Relaxed surfaces of VNb2S4 (P21/m)

Miller indices refer to the conventional cell with roughly a = 9.5 Å, b = 3.4 Å, c = 9.4 Å, beta = 120.3°. A slab's termination, or an adsorbate's site, needn't be the most stable one. Unless it was free, the lattice is the bulk crystal's, which may come from another functional.

A (001) slab (16 Nb, 32 S and 8 V atoms), relaxed in r2SCAN with the first 20 atoms held:
56
Lattice="6.8191 0 0 -0.0152 9.5916 0 0 0 29.8625" pbc="T T F"
V 2.545 8.974 12.241
V 5.954 8.974 12.241
S 2.59 1.701 12.822
S 6 1.701 12.822
S 0.868 8.204 13.693
S 4.278 8.204 13.693
V 0.914 0.931 14.275
V 4.323 0.931 14.275
S 0.89 3.079 15.588
S 4.3 3.079 15.588
S 2.611 0.249 15.99
S 6.021 0.249 15.99
S 2.592 6.159 16.043
S 6.002 6.159 16.043
Nb 0.887 7.907 16.309
Nb 4.296 7.907 16.309
Nb 2.598 3.786 17.21
Nb 6.007 3.786 17.21
Nb 0.901 1.48 17.503
Nb 4.31 1.48 17.503
S 0.855 7.836 7.45
S 4.264 7.836 7.45
S 2.572 4.901 7.674
S 5.982 4.901 7.674
S 2.57 1.385 7.845
S 5.98 1.385 7.845
Nb 0.865 3.118 8.268
Nb 4.275 3.118 8.268
Nb 2.561 8.564 9.03
Nb 5.971 8.564 9.03
Nb 0.865 6.145 9.218
Nb 4.274 6.145 9.218
Nb 2.572 2.08 10.261
Nb 5.982 2.08 10.261
S 0.867 0.141 10.539
S 4.276 0.141 10.539
S 0.868 3.84 10.586
S 4.278 3.84 10.586
S 2.576 6.88 10.834
S 5.985 6.88 10.834
Nb 2.587 6.956 18.389
Nb 5.997 6.956 18.389
S 0.887 5.027 18.716
S 4.297 5.027 18.716
S 0.883 8.701 18.671
S 4.292 8.701 18.671
S 2.607 2.182 19.121
S 6.017 2.182 19.121
V 2.614 4.29 20.383
V 6.024 4.29 20.383
S 2.541 6.703 21.066
S 5.951 6.703 21.066
S 0.92 3.545 21.938
S 4.33 3.545 21.938
V 0.818 5.748 22.286
V 4.227 5.748 22.286

A (10-1) slab (16 Nb, 32 S and 8 V atoms), relaxed in r2SCAN with the first 20 atoms held:
56
Lattice="6.8191 0 0 -0.0397 9.4195 0 0 0 29.9848" pbc="T T F"
Nb 0.823 8.219 12.396
Nb 4.232 8.219 12.396
Nb 2.532 5.924 12.595
Nb 5.942 5.924 12.595
S 2.551 3.502 13.625
S 5.96 3.502 13.625
V 0.874 1.858 13.67
V 4.284 1.858 13.67
S 2.571 0.029 13.921
S 5.981 0.029 13.921
S 0.827 6.553 14.247
S 4.236 6.553 14.247
Nb 0.821 8.738 15.738
Nb 4.231 8.738 15.738
S 0.85 1.773 16.186
S 4.26 1.773 16.186
S 2.529 7.675 17.152
S 5.938 7.675 17.152
Nb 2.558 0.71 17.601
Nb 5.967 0.71 17.601
Nb 0.841 4.142 7.496
Nb 4.25 4.142 7.496
S 0.832 6.493 7.716
S 4.241 6.493 7.716
S 2.547 2.928 8.758
S 5.957 2.928 8.758
Nb 2.537 5.427 9.173
Nb 5.946 5.427 9.173
S 2.528 7.584 10.737
S 5.938 7.584 10.737
S 0.822 4.696 11.055
S 4.232 4.696 11.055
V 2.52 2.861 11.32
V 5.93 2.861 11.32
S 0.845 1.218 11.363
S 4.255 1.218 11.363
S 2.553 2.825 19.213
S 5.962 2.825 19.213
S 0.81 9.338 19.405
S 4.22 9.338 19.405
S 0.833 5.834 19.563
S 4.243 5.834 19.563
V 2.524 7.509 19.621
V 5.934 7.509 19.621
Nb 2.553 1.066 20.939
Nb 5.962 1.066 20.939
Nb 0.846 3.5 20.863
Nb 4.256 3.5 20.863
V 0.809 6.391 21.775
V 4.219 6.391 21.775
S 2.496 8.048 21.967
S 5.906 8.048 21.967
S 2.551 4.742 22.375
S 5.961 4.742 22.375
S 0.849 1.725 22.549
S 4.258 1.725 22.549

A (100) slab (16 Nb, 32 S and 8 V atoms, net moment 1.5 μB), relaxed in r2SCAN with the first 28 atoms held:
56
Lattice="6.8191 0 0 0.0245 9.5777 0 0 0 31.1995" pbc="T T F"
Nb 0.902 8.757 12.091
Nb 4.312 8.757 12.091
S 0.882 1.61 12.635
S 4.291 1.61 12.635
S 2.607 7.626 13.449
S 6.017 7.626 13.449
Nb 2.587 0.479 13.993
Nb 5.997 0.479 13.993
S 2.606 2.564 15.6
S 6.015 2.564 15.6
S 0.902 9.33 15.813
S 4.312 9.33 15.813
S 0.905 5.644 15.851
S 4.315 5.644 15.851
Nb 2.613 7.398 16.084
Nb 6.022 7.398 16.084
V 0.929 3.409 17.01
V 4.339 3.409 17.01
V 2.575 0.867 17.284
V 5.985 0.867 17.284
Nb 0.916 6.456 18.21
Nb 4.325 6.456 18.21
S 2.624 8.21 18.443
S 6.033 8.21 18.443
S 2.626 4.524 18.481
S 6.036 4.524 18.481
S 0.899 1.712 18.694
S 4.308 1.712 18.694
S 6.013 7.707 7.335
S 0.905 4.783 7.492
S 4.247 4.79 7.463
S 4.3 1.248 7.625
S 0.861 1.275 7.627
Nb 2.594 2.978 8.048
Nb 5.976 3.019 8.049
V 5.98 5.939 8.934
V 4.542 8.627 8.858
V 0.694 8.677 8.871
V 2.59 5.66 9.103
Nb 0.864 1.947 10.064
Nb 4.301 1.952 10.056
S 2.614 9.543 10.186
S 0.897 6.799 10.335
S 5.987 0.047 10.352
S 2.585 3.675 10.38
S 5.994 3.741 10.351
S 4.299 6.789 10.355
Nb 4.338 3.75 20.223
Nb 0.92 3.805 20.286
S 0.922 6.263 20.78
S 4.33 6.138 21.078
S 2.637 2.732 21.72
S 6.025 2.732 21.728
Nb 2.377 5.047 22.227
Nb 6.289 5.049 22.23
S 0.925 4.973 24.11

A (20-1) slab (24 Nb, 48 S and 12 V atoms), relaxed in r2SCAN:
84
Lattice="6.8191 0 0 -0.0643 16.3988 0 0 0 29.0856" pbc="T T F"
S 2.512 13.841 7.311
S 5.922 13.841 7.311
V 0.807 15.438 8.201
V 4.217 15.438 8.201
S 2.578 0.728 8.266
S 5.988 0.728 8.266
S 2.545 5.065 8.491
S 5.955 5.065 8.491
Nb 0.806 12.52 8.67
Nb 4.216 12.52 8.67
S 2.512 10.807 9.161
S 5.922 10.807 9.161
Nb 2.55 2.853 9.435
Nb 5.96 2.853 9.435
Nb 0.839 4.997 10.239
Nb 4.249 4.997 10.239
S 0.805 14.305 10.321
S 4.215 14.305 10.321
S 0.817 7.737 10.483
S 4.227 7.737 10.483
Nb 2.509 12.611 10.934
Nb 5.919 12.611 10.934
S 0.847 2.642 11.12
S 4.256 2.642 11.12
V 2.489 9.223 11.268
V 5.898 9.223 11.268
S 0.796 10.972 12.043
S 4.206 10.972 12.043
S 2.549 5.408 12.142
S 5.958 5.408 12.142
V 0.858 7.151 12.809
V 4.267 7.151 12.809
S 2.504 13.627 13.341
S 5.914 13.627 13.341
Nb 0.837 3.892 13.382
Nb 4.247 3.892 13.382
S 2.529 8.613 13.574
S 5.939 8.613 13.574
Nb 2.506 11.23 14.009
Nb 5.916 11.23 14.009
S 2.545 2.282 14.13
S 5.955 2.282 14.13
S 0.825 5.826 14.956
S 4.234 5.826 14.956
Nb 0.799 13.277 15.076
Nb 4.209 13.277 15.076
S 0.776 15.893 15.511
S 4.186 15.893 15.511
Nb 2.533 4.215 15.704
Nb 5.942 4.215 15.704
S 0.802 10.88 15.744
S 4.211 10.88 15.744
V 2.512 0.957 16.277
V 5.921 0.957 16.277
S 0.821 2.699 16.944
S 4.231 2.699 16.944
S 2.509 13.534 17.043
S 5.919 13.534 17.043
V 0.817 15.283 17.817
V 4.226 15.283 17.817
S 2.523 5.466 17.965
S 5.933 5.466 17.965
Nb 0.796 11.895 18.151
Nb 4.206 11.895 18.151
S 2.553 0.371 18.603
S 5.962 0.371 18.603
Nb 2.53 3.111 18.847
Nb 5.94 3.111 18.847
S 2.5 10.201 18.765
S 5.91 10.201 18.765
Nb 0.82 5.254 19.651
Nb 4.229 5.254 19.651
S 0.794 13.7 19.925
S 4.203 13.7 19.925
Nb 2.5 11.987 20.416
Nb 5.909 11.987 20.416
S 0.825 3.043 20.594
S 4.234 3.043 20.594
S 0.792 7.38 20.82
S 4.201 7.38 20.82
V 2.498 9.069 20.885
V 5.908 9.069 20.885
S 0.794 10.665 21.775
S 4.203 10.665 21.775
